Relaxed structures: P213 CoSi(110) on Fm-3m Cu(110)

1 cell of CoSi(110) on 3 of Cu(110), with [001] along [1-1-2]; the film is strained by −0.1% and −0.1% in the plane and +0.2% along its normal. The learned potential PET-MAD placed the film on the substrate, for up to three pairs of terminations. DFT then relaxed up to 6 Å on each side of the interface, with the rest of the substrate held and the rest of the film rigid, and the same atoms of each slab alone.

The interface (16 Co, 30 Cu and 16 Si atoms), relaxed in r2SCAN+rVV10:
62
Lattice="2.5239 3.5694 0 -5.0479 3.5694 0 0 0 38.4" pbc="T T F"
Cu -1.258 1.783 7.192
Cu -3.782 5.352 7.192
Cu -1.258 5.352 7.192
Cu -5.044 3.568 8.327
Cu -2.52 3.568 8.327
Cu 0.004 3.568 8.327
Cu -1.257 1.785 9.624
Cu -3.781 5.354 9.624
Cu -1.257 5.354 9.624
Cu -5.046 3.569 10.859
Cu -2.523 3.569 10.859
Cu 0.001 3.569 10.859
Cu -1.262 1.785 12.098
Cu 1.262 1.785 12.098
Cu -1.262 5.354 12.098
Cu -0.001 0.008 13.347
Cu -2.522 3.569 13.342
Cu 0.001 3.564 13.358
Cu -1.269 1.784 14.63
Cu -3.78 5.358 14.598
Cu -1.254 5.357 14.573
Cu -0.004 0.015 15.844
Cu -2.515 3.583 15.845
Cu 0.007 3.545 15.888
Cu -1.238 5.37 17.017
Cu -3.771 5.352 17.123
Cu -1.267 1.767 17.19
Cu -5.004 3.591 18.337
Cu -2.444 3.615 18.38
Cu 0.091 3.46 18.495
Si -0.998 5.311 19.308
Si 1.125 1.812 19.835
Co -1.242 1.789 19.912
Co -2.217 6.769 20.683
Co -2.225 4.168 20.861
Co 0.302 3.456 21.425
Si -2.923 2.07 21.57
Si -0.462 1.299 22.021
Si -3.008 5.728 22.466
Si -1.385 3.626 23.023
Co -3.679 3.623 23.057
Co 0.311 5.024 23.695
Co 0.293 2.349 23.933
Si 2.064 3.834 24.576
Co -2.222 5.253 24.591
Si -2.979 3.055 25.178
Si -0.461 3.947 25.567
Co -1.156 1.826 26.129
Si 1.12 1.826 26.143
Co -2.226 6.807 26.771
Co -2.225 4.122 27.018
Co 0.291 3.481 27.666
Si -0.451 5.611 27.69
Si -0.484 1.284 28.264
Si -2.979 5.727 28.626
Co -3.673 3.608 29.135
Si -1.368 3.595 29.381
Co 0.29 5.05 29.886
Co 0.341 2.286 30.06
Si 2.018 3.821 30.716
Co -2.223 5.283 30.699
Si -3.061 3.172 31.273

The strained slab of P213 CoSi(110) alone (16 Co and 16 Si atoms), relaxed in r2SCAN+rVV10:
32
Lattice="2.5239 3.5694 0 -5.0479 3.5694 0 0 0 25.6" pbc="T T F"
Si -0.317 3.914 6.849
Co -1.128 1.833 7.443
Si 1.133 1.763 7.388
Co -2.298 6.814 8.075
Co -2.185 4.118 8.24
Si -0.483 5.653 8.782
Co 0.299 3.479 9
Si -0.452 1.27 9.519
Si -2.96 5.709 9.882
Co -3.672 3.607 10.479
Si -1.412 3.607 10.461
Co 0.299 5.012 11.124
Co 0.312 2.346 11.386
Si 2.067 3.834 12.011
Co -2.218 5.255 12.012
Si -2.976 3.053 12.609
Si -0.457 3.944 12.998
Co -1.152 1.824 13.56
Si 1.123 1.824 13.574
Co -2.222 6.805 14.202
Co -2.222 4.12 14.449
Co 0.295 3.479 15.098
Si -0.448 5.609 15.121
Si -0.481 1.282 15.695
Si -2.976 5.725 16.057
Co -3.67 3.606 16.566
Si -1.365 3.593 16.812
Co 0.293 5.048 17.317
Co 0.344 2.284 17.491
Si 2.021 3.819 18.147
Co -2.22 5.281 18.13
Si -3.058 3.17 18.703
